Relaxed surfaces of Hf3Al2 (P4/mbm)

Miller indices refer to the conventional cell with roughly a = 7.4 Å, c = 3.6 Å. A slab's termination, or an adsorbate's site, needn't be the most stable one. Unless it was free, the lattice is the bulk crystal's, which may come from another functional.

A (001) slab (16 Al and 24 Hf atoms), relaxed in r2SCAN with the first 20 atoms held:
40
Lattice="7.5897 0 0 0 7.5897 0 0 0 26.9206" pbc="T T F"
Hf 0 0 10.906
Al 4.711 0.917 10.906
Al 0.917 2.878 10.906
Hf 3.795 3.795 10.906
Al 6.673 4.711 10.906
Al 2.878 6.673 10.906
Hf 2.452 1.342 12.609
Hf 6.247 2.452 12.609
Hf 1.342 5.137 12.609
Hf 5.137 6.247 12.609
Hf 0 0 14.312
Al 4.711 0.917 14.312
Al 0.917 2.878 14.312
Hf 3.795 3.795 14.312
Al 6.673 4.711 14.312
Al 2.878 6.673 14.312
Hf 2.452 1.342 16.015
Hf 6.247 2.452 16.015
Hf 1.342 5.137 16.015
Hf 5.137 6.247 16.015
Al 4.726 0.931 7.476
Al 0.931 2.864 7.476
Al 6.659 4.726 7.476
Al 2.864 6.659 7.476
Hf 0 0 7.793
Hf 3.795 3.795 7.793
Hf 2.455 1.339 9.114
Hf 6.25 2.455 9.114
Hf 1.339 5.134 9.114
Hf 5.134 6.25 9.114
Hf 0 0 17.648
Hf 3.795 3.795 17.648
Al 4.714 0.92 17.697
Al 0.92 2.875 17.697
Al 6.67 4.714 17.697
Al 2.875 6.67 17.697
Hf 2.461 1.334 19.287
Hf 6.255 2.461 19.287
Hf 1.334 5.129 19.287
Hf 5.129 6.255 19.287

A (201) slab (20 Al and 30 Hf atoms), relaxed in r2SCAN with the first 14 atoms held:
50
Lattice="7.5897 0 0 0 10.1982 0 0 0 26.3633" pbc="T T F"
Al 2.878 3.868 11.259
Al 0.917 8.967 11.259
Al 6.673 2.408 12.569
Al 4.711 7.507 12.569
Hf 5.137 4.688 12.811
Hf 6.247 9.787 12.811
Hf 3.795 1.726 13.182
Hf 0 6.825 13.182
Hf 1.342 3.862 13.552
Hf 2.452 8.961 13.552
Al 0.917 1.043 13.794
Al 2.878 6.143 13.794
Al 6.673 4.683 15.104
Al 4.711 9.782 15.104
Al 4.737 3.302 7.588
Al 6.647 8.401 7.588
Hf 4.892 0.299 7.885
Hf 6.492 5.398 7.885
Hf 7.462 2.371 8.361
Hf 3.922 7.47 8.361
Al 2.756 1.882 8.564
Hf 2.286 4.58 8.569
Al 1.039 6.981 8.564
Hf 1.509 9.679 8.569
Al 6.658 0.035 9.979
Al 4.726 5.134 9.979
Hf 5.076 2.271 10.285
Hf 6.308 7.37 10.285
Hf 0.01 4.543 10.604
Hf 3.785 9.642 10.604
Hf 1.333 1.547 10.969
Hf 2.462 6.646 10.969
Hf 6.257 1.905 15.394
Hf 5.127 7.004 15.394
Hf 3.805 4.007 15.759
Hf 7.58 9.106 15.759
Hf 2.513 1.18 16.078
Hf 1.282 6.279 16.078
Al 0.931 3.416 16.385
Al 2.864 8.515 16.385
Al 4.834 1.569 17.799
Hf 6.081 3.97 17.794
Al 6.551 6.668 17.799
Hf 5.303 9.069 17.794
Hf 0.128 1.081 18.002
Hf 3.667 6.18 18.002
Hf 2.697 3.153 18.478
Hf 1.097 8.252 18.478
Al 2.852 0.15 18.775
Al 0.942 5.249 18.775

A (111) slab (32 Al and 48 Hf atoms), relaxed in r2SCAN:
80
Lattice="8.3188 0 0 -2.7888 16.4022 0 0 0 26.5026" pbc="T T F"
Al 1.381 10.97 7.628
Al -0.38 9.075 7.695
Al 6.361 4.988 8.038
Hf -1.32 11.717 8.03
Hf 0.135 3.132 8.225
Al 4.929 13.641 8.246
Hf 7.671 0.014 9.012
Hf 6.055 7.617 9.034
Hf 4.105 10.617 9.034
Hf 2.241 13.165 8.979
Hf 3.683 4.877 9.127
Hf 0.568 6.424 9.071
Hf -0.712 14.612 9.15
Hf 5.63 2.372 9.184
Al 3.272 7.703 9.235
Al 1.916 16.007 9.386
Hf 2.483 1.408 9.933
Hf 1.265 9.439 10.092
Al -1.53 10.024 10.252
Al 0.17 12.074 10.348
Al 1.477 3.979 10.534
Al -0.189 2.055 10.699
Hf 7.009 4.662 10.783
Hf 5.751 12.621 10.766
Al 3.714 14.531 10.839
Al 4.899 6.375 11.242
Hf 2.182 6.346 11.632
Hf 4.569 9.132 11.639
Hf 2.754 11.725 11.722
Hf 0.956 14.354 11.72
Hf -2.06 15.822 11.724
Hf 6.061 0.72 11.788
Hf 4.144 3.518 11.816
Hf -0.743 7.625 11.804
Al 3.334 0.708 12.501
Al 1.829 8.99 12.745
Hf -0.299 10.743 12.749
Hf 1.299 2.439 13.005
Al 6.767 3.064 13.229
Al 0.196 5.103 13.201
Al 5.286 11.339 13.302
Al -1.285 13.379 13.274
Hf 4.183 14.004 13.498
Hf 5.781 5.699 13.753
Al 3.653 7.453 13.758
Al 2.148 15.734 14.002
Hf 6.225 8.817 14.699
Hf 1.339 12.925 14.686
Hf -0.578 15.723 14.715
Hf 7.542 0.62 14.778
Hf 4.526 2.089 14.783
Hf 2.728 4.717 14.78
Hf 0.914 7.311 14.864
Hf 3.301 10.096 14.871
Al 0.583 10.068 15.261
Al 1.768 1.912 15.664
Hf -0.269 3.821 15.737
Hf -1.527 11.781 15.719
Al 5.671 14.388 15.804
Al 4.005 12.464 15.969
Al 5.312 4.369 16.154
Al 7.013 6.418 16.251
Hf 4.217 7.004 16.41
Hf 2.999 15.035 16.57
Al 3.566 0.435 17.117
Al 2.21 8.739 17.268
Hf -0.148 14.07 17.319
Hf 6.194 1.83 17.353
Hf 4.914 10.018 17.432
Hf 1.799 11.565 17.375
Hf 0.6 0.026 17.49
Hf 3.242 3.278 17.523
Hf 1.378 5.826 17.468
Hf -0.572 8.826 17.469
Al 0.553 2.801 18.257
Hf 5.347 13.31 18.278
Hf 6.802 4.726 18.472
Al -0.878 11.454 18.465
Al 5.863 7.367 18.807
Al 4.101 5.473 18.875
